Relaxed structures: Pm-3m BaZrO3(100) on I4/mmm Rb2HgO2(001)

1 cell of BaZrO3(100) on 1 of Rb2HgO2(001), with [001] along [010]; the film is strained by −2.6% and −2.6% in the plane and +1.5% along its normal. The learned potential PET-MAD placed the film on the substrate, for up to three pairs of terminations. DFT then relaxed up to 6 Å on each side of the interface, with the rest of the substrate held and the rest of the film rigid, and the same atoms of each slab alone.

The interface (5 Ba, 3 Hg, 21 O, 6 Rb and 5 Zr atoms), relaxed in r2SCAN+rVV10:
40
Lattice="4.0872 0 0 0 4.0872 0 0 0 53.76" pbc="T T F"
Rb 2.05 2.052 6.868
O 0.009 0.011 7.368
Hg 0.004 0.006 9.338
O 0 0 11.307
Rb 2.044 2.044 11.709
Rb 0 0 14.068
O 2.044 2.044 14.47
Hg 2.044 2.044 16.454
O 2.044 2.044 18.438
Rb 0 0 18.84
Rb 2.044 2.044 21.199
O 0.001 0 21.612
Hg 4.071 0.018 23.576
O 4.051 0.037 25.533
Rb 2.01 2.077 25.797
O 2.01 0.035 27.822
Zr 4.053 0.035 27.79
O 4.054 2.079 27.823
O 4.053 0.036 29.876
Ba 2.008 2.08 29.873
O 2.009 0.035 32.015
Zr 4.052 0.037 32.013
O 4.054 2.08 32.016
O 4.052 0.037 34.135
Ba 2.008 2.08 34.135
O 2.008 0.037 36.264
Zr 4.052 0.037 36.264
O 4.052 2.08 36.264
O 4.052 0.037 38.394
Ba 2.008 2.08 38.394
O 2.008 0.037 40.523
Zr 4.052 0.037 40.523
O 4.052 2.08 40.523
O 4.052 0.036 42.641
Ba 2.008 2.079 42.624
O 2.005 0.028 44.791
Zr 4.05 0.035 44.812
O 4.044 2.077 44.791
Ba 2.011 2.081 46.779
O 4.045 0.032 46.884

The strained slab of Pm-3m BaZrO3(100) alone (5 Ba, 15 O and 5 Zr atoms), relaxed in r2SCAN+rVV10:
25
Lattice="4.0872 0 0 0 4.0872 0 0 0 33.6" pbc="T T F"
O 2.006 0.04 7.269
Zr 4.047 0.042 7.314
O 4.051 2.085 7.27
O 4.048 0.042 9.332
Ba 2.003 2.087 9.274
O 2.004 0.041 11.466
Zr 4.046 0.044 11.473
O 4.049 2.087 11.467
O 4.047 0.044 13.583
Ba 2.003 2.088 13.583
O 2.003 0.044 15.712
Zr 4.047 0.044 15.712
O 4.047 2.088 15.712
O 4.047 0.044 17.842
Ba 2.003 2.088 17.842
O 2.003 0.044 19.971
Zr 4.047 0.044 19.971
O 4.047 2.088 19.971
O 4.047 0.044 22.088
Ba 2.003 2.087 22.071
O 2 0.035 24.239
O 4.039 2.085 24.238
Zr 4.045 0.042 24.259
Ba 2.007 2.088 26.226
O 4.04 0.04 26.331

The interface (5 Ba, 3 Hg, 21 O, 6 Rb and 5 Zr atoms), relaxed in r2SCAN+rVV10:
40
Lattice="4.0872 0 0 0 4.0872 0 0 0 53.76" pbc="T T F"
Rb 2.05 2.052 6.642
O 0.009 0.011 7.142
Hg 0.004 0.006 9.112
O 0 0 11.081
Rb 2.044 2.044 11.483
Rb 0 0 13.841
O 2.044 2.044 14.244
Hg 2.044 2.044 16.228
O 2.044 2.044 18.212
Rb 0 0 18.614
Rb 2.044 2.044 20.973
O 0 0 21.379
Hg 4.084 4.087 23.345
O 4.08 4.086 25.312
Rb 2.037 2.042 25.45
O 2.035 2.044 28.074
Ba 4.08 4.086 28.143
O 2.035 0 30.178
Zr 2.035 2.043 30.164
O 4.079 2.043 30.178
O 2.035 2.043 32.32
Ba 4.079 4.087 32.332
O 2.035 0 34.444
Zr 2.035 2.043 34.444
O 4.078 2.043 34.444
Ba 4.078 0 36.573
O 2.035 2.043 36.573
O 2.035 0 38.702
Zr 2.035 2.043 38.702
O 4.078 2.043 38.702
Ba 4.078 0 40.832
O 2.035 2.043 40.832
O 2.042 0 42.947
Zr 2.034 2.043 42.942
O 4.08 2.043 42.949
O 2.037 2.041 45.085
Ba 4.077 4.085 45.14
Zr 2.033 2.041 47.103
O 2.041 4.084 47.141
O 4.081 2.038 47.151

The strained slab of Pm-3m BaZrO3(100) alone (5 Ba, 15 O and 5 Zr atoms), relaxed in r2SCAN+rVV10:
25
Lattice="4.0872 0 0 0 4.0872 0 0 0 33.6" pbc="T T F"
O 2.034 2.043 7.262
Ba 4.08 0 7.369
Zr 2.035 2.043 9.337
O 4.079 2.039 9.362
O 2.036 4.085 9.363
Ba 4.079 0 11.526
O 2.036 2.043 11.505
O 2.036 0 13.627
Zr 2.036 2.044 13.627
O 4.079 2.044 13.627
Ba 4.079 0 15.757
O 2.036 2.044 15.757
O 2.036 0 17.886
Zr 2.036 2.044 17.886
O 4.079 2.044 17.886
Ba 4.079 0 20.016
O 2.036 2.044 20.016
O 2.043 0.001 22.131
Zr 2.035 2.044 22.126
O 4.081 2.044 22.133
O 2.037 2.042 24.269
Ba 4.078 4.086 24.324
Zr 2.034 2.042 26.287
O 4.082 2.039 26.335
O 2.042 4.085 26.325
